Relaxed point defects in Bi2Te3 (R-3m)

Each is one defect in a periodic cell, named by the atoms that it adds and removes. Nearby atoms may have rearranged, and its site needn't be the most stable one. Unless it was free, the lattice is the bulk crystal's, which may come from another functional.

One Bi vacancy (Bi23Te36, net moment 1.7 μB), relaxed in r2SCAN+rVV10:
59
Lattice="6.5891 -11.4127 0 -4.3928 20.2893 10.4894 -13.1783 -7.6085 0" pbc="T T T"
Te -4.373 -15.203 0.01
Te -6.582 -11.409 0.02
Te -2.209 -11.374 0.002
Te -8.764 -7.599 0.01
Te -4.365 -7.638 0.002
Bi -8.805 -12.692 2.012
Bi -10.999 -8.885 2.005
Bi -13.194 -5.083 2.005
Bi -8.784 -5.072 2.029
Bi -2.197 -1.268 2.03
Bi -4.396 -12.632 2.105
Bi -6.548 -8.903 2.105
Bi 2.094 -8.912 2.1
Bi -4.304 -5.13 2.098
Bi -0.082 -5.143 2.1
Bi -6.594 -1.162 2.098
Te -8.818 -10.147 3.724
Te -10.967 -6.332 3.719
Te -13.196 -2.563 3.724
Te 0.004 -2.534 3.73
Te -2.192 1.27 3.73
Te -2.189 -6.421 3.751
Te -6.568 -6.333 3.758
Te -8.769 -2.522 3.758
Te -4.383 -2.53 3.75
Te -6.655 1.315 3.751
Te -4.414 5.06 3.754
Te -11.142 1.175 3.952
Te 0.073 7.651 6.63
Te -6.596 -3.808 6.74
Te -8.75 0.005 6.738
Te -4.394 0.012 6.701
Te 0.002 0.001 6.734
Te -10.96 3.832 6.738
Te -2.189 3.804 6.744
Te 2.197 3.79 6.744
Te -8.776 7.602 6.701
Te -4.389 7.615 6.744
Te -2.209 11.42 6.744
Te -6.559 3.822 6.76
Bi -10.954 -1.263 8.408
Bi -13.16 2.558 8.408
Bi -8.704 2.583 8.433
Bi -2.212 6.332 8.435
Bi -11.009 6.366 8.425
Bi -13.17 10.109 8.425
Bi -8.788 10.143 8.406
Bi -4.312 2.504 8.522
Bi -6.576 6.427 8.522
Bi -4.408 10.142 8.476
Bi -6.599 13.937 8.476
Bi -2.295 13.892 8.531
Te -4.34 5.103 10.441
Te -10.989 1.264 10.465
Te -13.164 5.067 10.466
Te -15.372 8.891 10.466
Te -2.19 8.882 10.471
Te -4.41 12.671 10.473
Te -6.581 16.488 10.471
